Relaxed surfaces of LiMg7VSn3O16 (P2)

Miller indices refer to the conventional cell with roughly a = 6.0 Å, b = 6.1 Å, c = 8.5 Å, beta = 89.7°. A slab's termination, or an adsorbate's site, needn't be the most stable one. Unless it was free, the lattice is the bulk crystal's, which may come from another functional.

A (001) slab (2 Li, 14 Mg, 32 O, 6 Sn and 2 V atoms), relaxed in r2SCAN with the first 26 atoms held:
56
Lattice="8.6217 0 0 0.0067 8.6217 0 0 0 23.0156" pbc="T T F"
O 7.454 1.027 9.13
O 1.125 3.337 9.087
O 3.147 5.338 9.13
O 5.44 7.647 9.087
Sn 5.433 1.123 9.18
O 5.338 3.144 9.229
Mg 3.289 3.288 9.18
Sn 1.125 5.434 9.18
O 1.031 7.455 9.229
Mg 7.603 7.599 9.18
O 3.336 1.125 9.273
O 7.65 5.436 9.273
Mg 0.004 2.134 10.272
Mg 4.319 6.445 10.272
O 5.255 1.17 11.242
O 0.947 5.481 11.242
O 1.157 0.984 11.334
O 3.287 3.164 11.291
Mg 5.317 3.32 11.296
O 5.471 5.295 11.334
O 7.601 7.475 11.291
Mg 1.01 7.631 11.296
Sn 3.146 1.134 11.376
Sn 7.46 5.445 11.376
O 7.49 3.296 11.518
O 3.183 7.607 11.518
Mg 3.528 1.363 6.588
O 3.467 7.822 6.775
O 1.301 1.208 6.862
O 7.723 3.06 6.874
O 5.254 5.499 6.944
O 3.121 3.252 6.967
O 7.388 7.741 7.041
O 5.424 1.03 7.076
Mg 7.645 1.075 7.078
Sn 1.058 3.215 7.054
O 1.285 5.237 7.107
Mg 3.315 5.317 7.074
Sn 5.448 7.467 7.052
Mg 6.492 4.274 7.937
Mg 2.085 8.47 8.071
Mg 2.15 4.235 12.403
Mg 6.42 8.529 12.536
V 7.641 3.002 13.31
V 3.225 7.47 13.299
O 3.078 0.712 13.371
Li 1.04 0.814 13.443
O 7.692 1.3 13.366
O 7.498 5.593 13.358
O 2.853 5.704 13.529
Li 5.603 5.519 13.555
O 4.939 7.456 13.579
O 1.31 7.602 13.561
O 0.657 3.662 13.693
O 6.12 3.407 13.814
Mg 0.687 5.814 13.923

A (001) slab (2 Li, 14 Mg, 32 O, 6 Sn and 2 V atoms), relaxed in r2SCAN with the first 15 atoms held:
56
Lattice="8.6217 0 0 0.0067 8.6217 0 0 0 23.0156" pbc="T T F"
Mg 0.687 5.814 6.591
O 6.12 3.407 6.699
O 0.657 3.662 6.82
O 4.939 7.456 6.934
Li 5.603 5.519 6.958
O 2.853 5.704 6.984
O 1.31 7.602 6.952
O 3.078 0.712 7.142
Li 1.04 0.814 7.07
O 7.692 1.3 7.147
V 7.641 3.002 7.203
O 7.498 5.593 7.155
V 3.225 7.47 7.215
Mg 6.42 8.529 7.977
Mg 2.15 4.235 8.111
O 7.486 3.301 9.003
O 3.159 7.561 9.046
O 1.198 1.02 9.149
Sn 3.179 1.135 9.113
Mg 5.37 3.312 9.112
O 5.432 5.28 9.06
Sn 7.416 5.52 9.118
Mg 0.958 7.651 9.077
O 5.275 1.154 9.178
O 3.351 3.15 9.157
O 0.937 5.462 9.178
O 7.553 7.547 9.248
Mg 0.016 2.132 10.193
Mg 4.352 6.415 10.191
O 0.986 7.43 11.146
O 5.386 3.174 11.223
O 7.636 5.417 11.202
O 3.372 1.145 11.272
Sn 5.509 1.159 11.263
O 1.201 3.327 11.26
Mg 3.35 3.337 11.257
Sn 1.114 5.431 11.262
O 3.16 5.361 11.319
Mg 7.606 7.605 11.321
O 5.462 7.675 11.284
O 7.518 1.043 11.35
Mg 2.078 8.435 12.299
Mg 6.513 4.271 12.542
Sn 1.084 3.19 13.318
O 1.267 5.221 13.311
Sn 5.438 7.462 13.339
O 5.442 1.008 13.361
Mg 7.684 1.054 13.398
Mg 3.303 5.358 13.37
O 7.384 7.724 13.397
O 1.31 1.182 13.522
O 3.128 3.266 13.453
O 5.256 5.498 13.484
O 7.757 3.045 13.556
O 3.45 7.757 13.596
Mg 3.52 1.352 13.721

A (001) slab with H added as an adsorbate (1 H, 2 Li, 14 Mg, 32 O, 6 Sn and 2 V atoms, net moment 1 μB), relaxed in r2SCAN with the first 15 atoms held:
57
Lattice="8.6217 0 0 0.0067 8.6217 0 0 0 23.0156" pbc="T T F"
Mg 0.687 5.814 6.591
O 6.12 3.407 6.699
O 0.657 3.662 6.82
O 4.939 7.456 6.934
Li 5.603 5.519 6.958
O 2.853 5.704 6.984
O 1.31 7.602 6.952
O 3.078 0.712 7.142
Li 1.04 0.814 7.07
O 7.692 1.3 7.147
V 7.641 3.002 7.203
O 7.498 5.593 7.155
V 3.225 7.47 7.215
Mg 6.42 8.529 7.977
Mg 2.15 4.235 8.111
O 7.484 3.3 9.005
Sn 3.185 1.132 9.113
O 3.355 3.144 9.149
Mg 5.371 3.309 9.139
O 5.43 5.291 9.102
Sn 7.413 5.517 9.114
O 3.178 7.56 9.054
Mg 0.955 7.657 9.063
O 1.2 1.024 9.154
O 5.277 1.121 9.205
O 0.93 5.468 9.156
O 7.539 7.547 9.241
Mg 0.012 2.134 10.198
Mg 4.396 6.454 10.277
O 0.974 7.442 11.117
O 5.381 3.143 11.217
Sn 1.121 5.449 11.231
O 7.644 5.43 11.197
Sn 5.499 1.119 11.3
O 3.363 1.16 11.278
O 1.192 3.349 11.259
Mg 3.349 3.335 11.253
O 3.15 5.355 11.3
Mg 7.58 7.607 11.277
O 7.523 1.037 11.366
O 5.509 7.669 11.47
Mg 2.023 8.51 12.26
Mg 6.485 4.271 12.492
Sn 1.078 3.242 13.319
O 1.241 5.287 13.305
Mg 3.294 5.401 13.33
O 5.518 1.044 13.395
Mg 7.695 1.154 13.386
O 3.113 3.283 13.447
O 5.245 5.487 13.405
O 7.624 7.742 13.377
O 1.24 1.234 13.513
O 3.351 7.83 13.543
O 7.749 3.128 13.553
Mg 3.537 1.353 13.715
Sn 5.386 7.478 13.654
H 8.174 7.085 13.824

A (001) slab with H added as an adsorbate (1 H, 2 Li, 14 Mg, 32 O, 6 Sn and 2 V atoms, net moment 1 μB), relaxed in r2SCAN with the first 15 atoms held:
57
Lattice="8.6217 0 0 0.0067 8.6217 0 0 0 23.0156" pbc="T T F"
Mg 0.687 5.814 6.591
O 6.12 3.407 6.699
O 0.657 3.662 6.82
O 4.939 7.456 6.934
Li 5.603 5.519 6.958
O 2.853 5.704 6.984
O 1.31 7.602 6.952
O 3.078 0.712 7.142
Li 1.04 0.814 7.07
O 7.692 1.3 7.147
V 7.641 3.002 7.203
O 7.498 5.593 7.155
V 3.225 7.47 7.215
Mg 6.42 8.529 7.977
Mg 2.15 4.235 8.111
O 7.497 3.299 9.014
O 3.154 7.564 9.05
Sn 3.176 1.139 9.122
Mg 5.357 3.308 9.129
O 5.421 5.275 9.062
Sn 7.408 5.51 9.109
Mg 0.954 7.668 9.072
O 1.196 1.046 9.182
O 5.266 1.153 9.171
O 3.324 3.156 9.194
O 0.936 5.442 9.157
O 7.557 7.535 9.227
Mg 4.343 6.412 10.193
Mg 0.062 2.185 10.288
O 0.994 7.407 11.122
O 5.368 3.156 11.215
Sn 1.114 5.401 11.215
O 7.642 5.417 11.193
O 7.523 1.013 11.319
O 3.391 1.129 11.294
Sn 5.521 1.145 11.251
Mg 3.311 3.341 11.316
O 3.143 5.379 11.348
Mg 7.618 7.598 11.275
O 5.492 7.658 11.269
O 1.184 3.381 11.46
Mg 2.13 8.363 12.291
Mg 6.507 4.233 12.497
Mg 7.786 1.025 13.335
Sn 5.496 7.448 13.325
O 5.442 0.95 13.35
O 3.169 3.367 13.419
Mg 3.384 5.429 13.379
O 1.258 5.533 13.356
O 7.469 7.681 13.378
O 1.372 1.129 13.474
O 7.708 3.002 13.462
O 5.342 5.489 13.479
Mg 3.522 1.428 13.631
O 3.492 7.625 13.562
Sn 1.078 3.174 13.69
H 0.563 6.105 13.73
